Relaxed structures from a DFT study of TiCl4 adsorbed on Si/Ti-terminated C54-TiSi2(131) (axes a < b < c)

They can include metastable forms and reference structures, such as a clean host or a free molecule. Learned potentials proposed many of the starting structures, and made any amorphous part.

A slab (Cl4Si48Ti25), relaxed in rev-vdW-DF2 with the first 36 atoms held:
77
Lattice="11.2998 0 0 -0.3276 9.7828 0 0 0 25" pbc="T T F"
Ti 2.534 0.134 6.02
Si -0.004 1.211 6
Si 8.731 2.317 6.04
Ti 6.192 3.394 6.02
Si 3.653 4.472 6
Si 1.088 5.578 6.04
Ti 9.849 6.655 6.02
Si 7.311 7.733 6
Si 4.746 8.839 6.04
Si 6.667 0.95 6.575
Si 4.103 2.057 6.615
Ti 1.564 3.134 6.596
Si 10.325 4.211 6.575
Si 7.76 5.317 6.615
Ti 5.221 6.395 6.596
Si 2.682 7.472 6.575
Si 0.117 8.578 6.615
Ti 8.879 9.656 6.596
Si 4.083 0.167 8.302
Si 1.518 1.274 8.342
Ti 10.279 2.351 8.322
Si 7.74 3.428 8.302
Si 5.175 4.535 8.342
Ti 2.636 5.612 8.322
Si 0.098 6.689 8.302
Si 8.832 7.796 8.342
Ti 6.294 8.873 8.322
Si 8.189 1.013 8.918
Ti 5.651 2.09 8.898
Si 3.112 3.168 8.878
Si 0.547 4.274 8.918
Ti 9.308 5.351 8.898
Si 6.769 6.428 8.878
Si 4.204 7.535 8.918
Ti 1.666 8.612 8.898
Si 10.427 9.69 8.878
Si 0.513 2.381 10.618
Si 7.834 8.921 10.621
Si 5.591 0.255 10.687
Ti 3.058 1.318 10.666
Si 9.237 3.528 10.695
Ti 6.696 4.601 10.688
Si 4.17 5.654 10.652
Si 1.645 6.754 10.665
Ti 10.359 7.856 10.671
Ti 5.768 7.56 11.146
Ti 9.728 1.043 11.221
Si 7.217 2.158 11.179
Ti 2.095 4.277 11.175
Si 10.889 5.407 11.193
Si 3.245 8.645 11.225
Si 4.597 3.261 11.285
Si 8.271 6.525 11.266
Si 0.644 9.779 11.259
Si 0.616 7.861 12.822
Ti 7.128 0.292 12.883
Si 4.657 1.286 12.878
Ti 10.774 3.529 12.879
Si 8.329 4.582 12.932
Si 1.964 2.455 12.977
Si 5.607 5.783 12.991
Ti 3.101 6.838 13.023
Si 9.31 9.002 13.021
Si 1.097 5.317 13.444
Si 7.258 7.581 13.448
Si 11.213 1.084 13.474
Si 8.668 2.173 13.499
Ti 6.177 3.292 13.453
Si 3.592 4.297 13.473
Ti 9.881 6.577 13.543
Si 4.882 8.559 13.463
Ti 2.247 9.714 13.657
Cl 2.234 7.778 15.321
Ti -0.167 9.002 15.274
Cl 1.855 0.865 15.881
Cl 10.228 6.812 15.861
Cl 9.886 0.216 16.522

A slab (Cl4Si48Ti25), relaxed in rev-vdW-DF2 with the first 36 atoms held:
77
Lattice="11.2998 0 0 -0.3276 9.7828 0 0 0 25" pbc="T T F"
Ti 2.534 0.134 6.02
Si -0.004 1.211 6
Si 8.731 2.317 6.04
Ti 6.192 3.394 6.02
Si 3.653 4.472 6
Si 1.088 5.578 6.04
Ti 9.849 6.655 6.02
Si 7.311 7.733 6
Si 4.746 8.839 6.04
Si 6.667 0.95 6.575
Si 4.103 2.057 6.615
Ti 1.564 3.134 6.596
Si 10.325 4.211 6.575
Si 7.76 5.317 6.615
Ti 5.221 6.395 6.596
Si 2.682 7.472 6.575
Si 0.117 8.578 6.615
Ti 8.879 9.656 6.596
Si 4.083 0.167 8.302
Si 1.518 1.274 8.342
Ti 10.279 2.351 8.322
Si 7.74 3.428 8.302
Si 5.175 4.535 8.342
Ti 2.636 5.612 8.322
Si 0.098 6.689 8.302
Si 8.832 7.796 8.342
Ti 6.294 8.873 8.322
Si 8.189 1.013 8.918
Ti 5.651 2.09 8.898
Si 3.112 3.168 8.878
Si 0.547 4.274 8.918
Ti 9.308 5.351 8.898
Si 6.769 6.428 8.878
Si 4.204 7.535 8.918
Ti 1.666 8.612 8.898
Si 10.427 9.69 8.878
Ti 3.065 1.31 10.644
Si 0.511 2.417 10.617
Si 4.185 5.65 10.638
Si 7.836 8.924 10.622
Si 5.602 0.246 10.677
Si 9.226 3.513 10.691
Ti 6.724 4.595 10.667
Si 1.62 6.766 10.712
Ti 10.367 7.861 10.692
Si 10.808 5.371 11.113
Si 0.962 0.048 11.239
Ti 9.734 1.063 11.171
Si 7.218 2.147 11.166
Si 4.644 3.23 11.214
Ti 5.759 7.563 11.19
Si 3.231 8.657 11.217
Ti 2.1 4.285 11.288
Si 8.264 6.542 11.294
Ti 7.134 0.305 12.873
Si 4.665 1.284 12.939
Si 1.975 2.337 12.907
Ti 10.807 3.542 12.947
Si 8.349 4.579 12.911
Si 0.61 8 12.851
Si 5.709 5.73 12.955
Ti 3.184 6.796 13.008
Si 9.254 9.057 12.952
Si 0.979 5.559 13.175
Si 3.784 4.144 13.332
Ti 6.232 3.251 13.436
Si 11.161 1.056 13.487
Si 8.746 2.129 13.504
Ti 9.846 6.63 13.524
Si 7.243 7.623 13.484
Si 4.801 8.67 13.461
Ti 2.227 9.741 13.595
Ti 1.095 7.068 15.163
Cl 0.583 4.292 15.269
Cl 3.304 6.377 15.536
Cl 10.118 7.084 15.873
Cl 1.734 9.296 15.905

A slab (Cl4Si48Ti25), relaxed in rev-vdW-DF2 with the first 36 atoms held:
77
Lattice="11.2998 0 0 -0.3276 9.7828 0 0 0 25" pbc="T T F"
Ti 2.534 0.134 6.02
Si -0.004 1.211 6
Si 8.731 2.317 6.04
Ti 6.192 3.394 6.02
Si 3.653 4.472 6
Si 1.088 5.578 6.04
Ti 9.849 6.655 6.02
Si 7.311 7.733 6
Si 4.746 8.839 6.04
Si 6.667 0.95 6.575
Si 4.103 2.057 6.615
Ti 1.564 3.134 6.596
Si 10.325 4.211 6.575
Si 7.76 5.317 6.615
Ti 5.221 6.395 6.596
Si 2.682 7.472 6.575
Si 0.117 8.578 6.615
Ti 8.879 9.656 6.596
Si 4.083 0.167 8.302
Si 1.518 1.274 8.342
Ti 10.279 2.351 8.322
Si 7.74 3.428 8.302
Si 5.175 4.535 8.342
Ti 2.636 5.612 8.322
Si 0.098 6.689 8.302
Si 8.832 7.796 8.342
Ti 6.294 8.873 8.322
Si 8.189 1.013 8.918
Ti 5.651 2.09 8.898
Si 3.112 3.168 8.878
Si 0.547 4.274 8.918
Ti 9.308 5.351 8.898
Si 6.769 6.428 8.878
Si 4.204 7.535 8.918
Ti 1.666 8.612 8.898
Si 10.427 9.69 8.878
Ti 3.063 1.311 10.644
Si 0.511 2.418 10.618
Si 4.184 5.65 10.638
Si 7.835 8.923 10.623
Si 5.601 0.247 10.678
Si 9.225 3.513 10.692
Ti 6.723 4.594 10.666
Si 1.619 6.767 10.714
Ti 10.367 7.861 10.692
Si 10.808 5.371 11.113
Si 0.962 0.047 11.239
Ti 9.733 1.063 11.17
Si 7.217 2.146 11.166
Si 4.644 3.23 11.215
Ti 5.758 7.563 11.192
Si 3.23 8.657 11.215
Ti 2.099 4.285 11.289
Si 8.263 6.542 11.296
Ti 7.135 0.305 12.875
Si 4.665 1.283 12.939
Si 1.974 2.339 12.91
Ti 10.805 3.541 12.944
Si 8.348 4.577 12.91
Si 0.607 7.999 12.852
Si 5.708 5.729 12.954
Ti 3.181 6.797 13.009
Si 9.254 9.057 12.954
Si 0.978 5.554 13.181
Si 3.782 4.148 13.333
Ti 6.231 3.252 13.437
Si 11.162 1.056 13.486
Si 8.746 2.129 13.503
Ti 9.844 6.629 13.525
Si 7.244 7.623 13.483
Si 4.797 8.672 13.46
Ti 2.225 9.742 13.592
Ti 1.091 7.074 15.165
Cl 0.587 4.299 15.267
Cl 3.3 6.383 15.536
Cl 10.114 7.083 15.874
Cl 1.73 9.301 15.904

A slab (Cl4Si48Ti25), relaxed in rev-vdW-DF2 with the first 36 atoms held:
77
Lattice="11.2998 0 0 -0.3276 9.7828 0 0 0 25" pbc="T T F"
Ti 2.534 0.134 6.02
Si -0.004 1.211 6
Si 8.731 2.317 6.04
Ti 6.192 3.394 6.02
Si 3.653 4.472 6
Si 1.088 5.578 6.04
Ti 9.849 6.655 6.02
Si 7.311 7.733 6
Si 4.746 8.839 6.04
Si 6.667 0.95 6.575
Si 4.103 2.057 6.615
Ti 1.564 3.134 6.596
Si 10.325 4.211 6.575
Si 7.76 5.317 6.615
Ti 5.221 6.395 6.596
Si 2.682 7.472 6.575
Si 0.117 8.578 6.615
Ti 8.879 9.656 6.596
Si 4.083 0.167 8.302
Si 1.518 1.274 8.342
Ti 10.279 2.351 8.322
Si 7.74 3.428 8.302
Si 5.175 4.535 8.342
Ti 2.636 5.612 8.322
Si 0.098 6.689 8.302
Si 8.832 7.796 8.342
Ti 6.294 8.873 8.322
Si 8.189 1.013 8.918
Ti 5.651 2.09 8.898
Si 3.112 3.168 8.878
Si 0.547 4.274 8.918
Ti 9.308 5.351 8.898
Si 6.769 6.428 8.878
Si 4.204 7.535 8.918
Ti 1.666 8.612 8.898
Si 10.427 9.69 8.878
Si 0.526 2.395 10.607
Ti 6.725 4.585 10.649
Si 4.176 5.643 10.637
Si 7.832 8.915 10.625
Si 5.591 0.248 10.69
Ti 3.047 1.316 10.671
Si 9.24 3.521 10.678
Si 1.601 6.762 10.699
Ti 10.37 7.86 10.673
Ti 9.727 1.065 11.167
Si 7.22 2.146 11.173
Si 4.639 3.238 11.227
Si 10.862 5.411 11.18
Ti 5.754 7.551 11.193
Si 3.207 8.64 11.17
Si 0.949 0.022 11.28
Ti 2.093 4.291 11.276
Si 8.274 6.527 11.312
Si 0.681 7.852 12.848
Ti 7.132 0.304 12.882
Ti 10.783 3.504 12.858
Si 8.358 4.553 12.909
Si 5.736 5.703 12.915
Si 9.265 9.025 12.932
Si 4.647 1.331 12.961
Si 1.934 2.393 12.982
Ti 3.171 6.783 12.986
Si 4.751 8.73 13.339
Si 3.757 4.173 13.354
Si 1.008 5.394 13.415
Si 11.141 1.048 13.488
Si 8.75 2.11 13.531
Ti 6.231 3.256 13.452
Si 7.247 7.624 13.494
Ti 9.864 6.591 13.569
Ti 2.199 9.762 13.59
Ti 1.188 6.957 15.347
Cl 3.602 6.711 15.438
Cl 10.108 7.293 15.816
Cl 1.708 9.339 15.876
Cl 1.131 5.226 16.799
